Relaxed surfaces of Mg2HgS3 (Cmc21)

Miller indices refer to the conventional cell with roughly a = 12.2 Å, b = 7.0 Å, c = 6.5 Å. A slab's termination, or an adsorbate's site, needn't be the most stable one. Unless it was free, the lattice is the bulk crystal's, which may come from another functional.

A (312) slab (10 Hg, 20 Mg and 30 S atoms), relaxed in r2SCAN+rVV10 with the first 24 atoms held:
60
Lattice="9.6325 0 0 -0.0087 12.1564 0 0 0 27.7163" pbc="T T F"
Mg 6.232 0.013 11.973
Mg 6.202 4.044 11.998
Hg 6.227 8.066 11.967
S 1.926 1.97 12.494
S 2.015 6.17 12.584
S 1.913 10.143 12.677
Hg 0.529 4.095 12.8
Mg 0.559 8.117 12.774
Mg 0.529 12.148 12.799
S 6.025 2.019 13.345
S 5.836 10.192 13.341
S 5.923 5.992 13.439
Hg 3.678 1.99 14.371
Mg 3.673 6.093 14.376
Mg 3.643 10.124 14.402
S 9 8.05 14.897
S 9.098 0.094 14.987
S 8.995 4.067 15.081
Mg 7.642 2.041 15.177
Mg 7.612 6.071 15.203
Hg 7.603 10.175 15.204
S 3.286 4.115 15.745
S 3.467 8.098 15.749
S 3.364 12.072 15.843
Hg 1.833 8.105 8.274
S 1.875 10.429 8.383
S 1.814 5.787 8.569
S 4.903 7.892 9.846
Hg 4.204 10.186 9.871
S 4.953 0.297 9.957
S 4.715 4.017 10.158
Mg 0.218 6.135 10.278
Mg 3.47 6.001 10.447
Mg 0.672 10.124 10.429
Hg 8.675 1.99 10.548
Mg 3.66 2.066 10.84
S 8.375 4.285 10.779
S 8.807 8.205 10.8
S 8.552 11.853 10.924
Mg 1.104 0.111 16.844
Mg 1.11 3.922 16.818
Hg 1.136 8.211 16.844
S 6.603 1.962 17.307
S 6.465 6.058 17.324
S 6.439 10.148 17.456
Mg 5.155 0.099 17.612
Mg 5.125 8.061 17.654
Hg 5.129 3.802 17.908
S 0.696 5.977 18.07
S 0.707 2.029 18.192
S 0.799 10.279 18.196
Mg 8.136 6.46 19.021
Mg 8.241 9.737 19.081
Mg 2.671 2.091 19.463
Mg 2.594 6.093 19.501
Hg 3.186 10.208 19.568
S 4.117 0.239 19.811
S 3.976 7.97 19.783
S 3.806 4.119 19.973
S 8.018 8.071 20.621

A (113) slab (10 Hg, 20 Mg and 30 S atoms), relaxed in r2SCAN+rVV10 with the first 23 atoms held:
60
Lattice="7.0145 0 0 -3.4893 19.3928 0 0 0 24.4118" pbc="T T F"
Mg 5.87 5.7 10.271
S 4.65 7.809 10.284
Hg 1.16 14.416 10.623
S 2.388 16.664 10.589
Hg 2.365 3.842 10.941
S 1.135 6.088 11.045
Mg 4.67 12.56 11.298
S -1.253 14.737 11.423
Mg 5.829 1.91 11.643
S 4.778 4.108 11.761
Mg 1.198 10.635 11.995
S 2.39 12.758 12.14
Mg -1.133 19.378 12.34
S 1.137 2.094 12.353
Hg 4.661 8.701 12.692
S -1.125 10.948 12.658
Hg 2.377 17.52 13.01
S 4.637 0.372 13.114
Mg 1.157 6.845 13.367
S 2.249 9.022 13.493
Mg -1.174 15.588 13.712
S -2.225 17.786 13.83
Mg 4.699 4.92 14.064
S 2.277 6.884 7.141
Mg 1.085 5.015 7.598
S -1.049 16.199 7.827
S 5.801 4.772 8.049
Mg -0.728 13.895 8.13
S 1.615 13.722 8.164
Mg 4.671 2.806 8.441
S 2.278 2.982 8.402
Mg 2.521 11.668 8.697
S -2.104 11.951 8.867
Hg 0.852 1.114 9.078
Mg 0.637 17.564 9.1
Mg 2.354 7.521 9.345
S 5.47 0.75 9.371
Hg -1.051 9.734 9.529
S 1.437 9.81 9.698
Mg -2.294 16.432 9.872
S -1.258 18.636 10.128
S -1.112 7.062 14.28
S 1.182 15.603 14.318
Mg 2.535 13.472 14.523
S 2.327 5.062 14.626
Hg 0.92 2.743 15.066
S -2.382 14.294 15.295
Mg 4.635 1.254 15.471
Hg -1.156 12.15 15.531
S 5.674 3.41 15.644
Mg 2.414 10.031 15.834
Mg -2.52 19.005 15.896
S 1.274 12.108 15.982
Hg 1.653 17.157 15.998
Mg -0.841 8.643 16.118
Hg 1.917 6.624 16.325
S 2.433 1.344 16.419
S 4.629 10.259 16.669
S 2.385 19.075 17.063
S 1.183 8.501 17.444

A (313) slab (24 Hg, 48 Mg and 72 S atoms), relaxed in r2SCAN+rVV10 with the first 56 atoms held:
144
Lattice="13.8242 0 0 -3.1525 21.8456 0 0 0 25.509" pbc="T T F"
S 5.468 1.848 10.75
S 10.804 12.771 10.75
Mg 10.28 1.749 10.893
Mg 12.021 5.384 10.913
Hg -0.007 8.984 10.888
Mg 1.792 12.672 10.893
Mg 3.532 16.307 10.913
Hg 5.328 19.907 10.888
S 8.831 0.256 12.16
S 10.741 3.756 12.2
S 0.343 11.179 12.16
S 2.252 14.679 12.2
S 12.38 7.377 12.273
S 3.892 18.3 12.273
S 1.919 1.253 12.435
Mg 3.368 7.388 12.446
S 7.255 12.176 12.435
Mg 8.704 18.311 12.446
Mg 13.597 0.101 12.466
Hg 1.569 3.79 12.466
S 3.829 4.995 12.541
Mg 5.109 11.024 12.466
Hg 6.905 14.713 12.466
S 9.164 15.918 12.541
S 5.468 8.616 12.614
S 10.804 19.539 12.614
Mg 6.685 1.23 12.777
Hg 8.481 4.83 12.752
Mg 10.28 8.517 12.757
Mg 12.021 12.153 12.777
Hg -0.007 15.752 12.752
Mg 1.792 19.44 12.757
S 8.831 7.024 14.024
S 0.343 17.947 14.024
S 7.044 3.222 14.137
S 10.741 10.524 14.064
S -1.444 14.145 14.137
S 2.252 21.447 14.064
Mg 11.856 3.234 14.31
Mg -0.227 6.87 14.33
S 1.919 8.022 14.299
Hg 1.569 10.559 14.33
Mg 3.368 14.157 14.31
Mg 5.109 17.792 14.33
S 7.255 18.945 14.299
Hg 6.905 21.482 14.33
S 12.317 0.841 14.405
S 3.829 11.764 14.405
S 0.132 4.462 14.478
S 5.468 15.385 14.478
Hg 3.145 0.675 14.616
Mg 4.944 4.363 14.621
Mg 6.685 7.999 14.641
Hg 8.481 11.598 14.616
Mg 10.28 15.286 14.621
Mg -1.803 18.921 14.641
Hg -1.474 17.082 7.283
S 5.745 8.545 8.1
S -2.716 19.541 8.143
S 2.484 0.82 8.485
S -1.108 9.3 8.524
S 7.842 11.769 8.471
S 4.252 4.777 8.561
S 9.594 15.72 8.585
S 4.2 20.256 8.552
S 9.334 2.444 8.73
Mg 4.105 2.484 8.682
S 0.86 13.385 8.734
Mg 9.481 13.412 8.692
S 10.994 5.9 8.785
Hg -0.606 11.575 8.76
Mg 0.376 15.762 8.823
S 2.518 16.798 8.78
Hg 7.772 0.698 8.872
Mg 10.728 8.183 9.247
Mg 2.24 19.065 9.242
Mg 9.008 4.749 9.251
Mg 3.958 9.368 9.291
Mg 9.295 20.288 9.365
Hg 0.605 1.983 9.471
Mg 2.303 5.653 9.519
Hg 5.92 12.852 9.468
Mg 7.626 16.546 9.56
S 0.38 4.378 10.222
S 5.709 15.275 10.228
S 2.281 7.919 10.294
Hg 6.564 8.154 10.304
S 7.614 18.83 10.296
Hg -1.855 18.925 10.332
S 12.426 0.643 10.362
S 3.927 11.551 10.358
S -1.108 16.447 10.631
Mg 3.429 0.405 10.736
Mg 5.303 4.34 10.722
S 7.32 5.586 10.657
S 9.102 8.995 10.738
Mg 8.765 11.34 10.732
S 0.618 19.909 10.732
Mg 10.666 15.252 10.753
S 3.446 2.91 15.867
S 5.695 6.229 15.935
S 8.604 13.913 15.895
S 11.015 17.161 15.938
S 6.817 10.122 16.007
S -1.496 20.928 15.989
S 10.264 4.011 16.071
Mg 8.292 2.504 16.239
Mg 11.818 10.021 16.241
Mg 3.356 20.955 16.227
Hg 10.116 6.825 16.302
S 12.459 7.686 16.283
Hg 1.69 17.72 16.283
S 3.997 18.627 16.278
S 8.708 0.115 16.411
S 0.217 10.964 16.416
Mg 0.096 13.363 16.354
S 2.428 14.561 16.501
Mg 13.289 0.087 16.599
Mg 1.371 4.039 16.642
Mg 4.482 11.169 16.642
Mg 6.347 15.076 16.702
Mg 1.167 8.51 16.904
Mg 6.526 19.478 16.898
Hg 3.781 7.173 17.125
Hg 9.045 17.977 17.124
Hg 12.003 3.131 17.381
Hg 10.452 13.109 17.398
Hg 5.147 2.083 17.546
S 4.137 13.686 17.468
Mg 8.452 9.451 17.636
Mg 7.201 5.55 17.678
S 1.608 6.163 17.736
Mg -1.298 16.442 17.653
Mg 0.044 20.271 17.707
S 8.678 20.395 17.714
S 3.271 9.487 17.832
S 6.871 17.134 17.837
S 0.206 2.152 17.895
S 10.394 10.711 18.062
S 1.975 21.538 18.131
S 7.173 3.269 18.248
S -1.276 14.159 18.168
S 8.747 7.19 18.358
S 0.334 17.986 18.351

A (023) slab (12 Hg, 24 Mg and 36 S atoms), relaxed in r2SCAN+rVV10 with the first 30 atoms held:
72
Lattice="12.1461 0 0 -6.073 12.4289 0 0 0 26.6888" pbc="T T F"
Mg 4.027 5.725 10.867
Mg 8.119 5.725 10.867
Hg 0 5.766 10.889
S 6.073 6.272 12.071
S -2.103 6.31 12.247
S 2.103 6.31 12.247
Hg 0 1.952 12.394
Mg 4.027 1.99 12.421
Mg 8.119 1.99 12.421
S 2.103 0.493 12.496
S 10.043 0.493 12.496
S 6.073 0.668 12.454
Mg -2.046 8.699 12.731
Mg 2.046 8.699 12.731
Hg 6.073 8.74 12.753
S 0 9.246 13.935
S -3.97 9.284 14.111
S 3.97 9.284 14.111
S 0 3.642 14.318
Hg 6.073 4.926 14.258
Mg -2.046 4.964 14.285
Mg 2.046 4.964 14.285
S 3.97 3.467 14.361
S 8.176 3.467 14.361
Mg -4.027 11.673 14.596
Hg 0 11.714 14.618
Mg 4.027 11.673 14.596
S 6.073 12.22 15.8
S -2.103 12.258 15.976
S 2.103 12.258 15.976
Hg 0 0.21 8.307
S 2.33 0.277 8.439
S 9.816 0.277 8.439
S 0 6.881 8.586
S 3.979 6.848 8.699
S 8.167 6.848 8.699
Hg 6.073 1.427 9.206
Mg -1.989 8 9.167
Mg 1.989 8 9.167
Hg 6.073 8.011 9.175
Mg 2.183 2.42 9.531
Mg 9.963 2.42 9.531
S 0 3.236 10.11
S 4.131 3.323 10.398
S 8.015 3.323 10.398
Hg 0 11.433 10.472
S -2.054 9.922 10.582
S 2.054 9.922 10.582
S 6.073 10.187 10.553
Mg -3.948 11.404 10.558
Mg 3.948 11.404 10.558
S -1.961 6.437 16.198
S 1.961 6.437 16.198
Mg 3.974 7.641 16.159
Mg 8.172 7.641 16.159
Mg 4.027 2.374 16.505
Mg 8.119 2.374 16.505
S 6.073 5.877 16.583
Hg 0 2.279 16.7
Mg -2.071 10.343 17.39
Mg 2.071 10.343 17.39
Hg 6.073 10.295 17.384
S 6.073 3.93 17.484
S 2.158 2.597 17.967
S 9.988 2.597 17.967
Mg -1.756 4.909 17.98
Mg 1.756 4.909 17.98
S -3.998 9.123 18.056
S 3.998 9.123 18.056
S 0 10.077 18.576
Hg 0 7.76 18.861
S 0 5.529 19.539
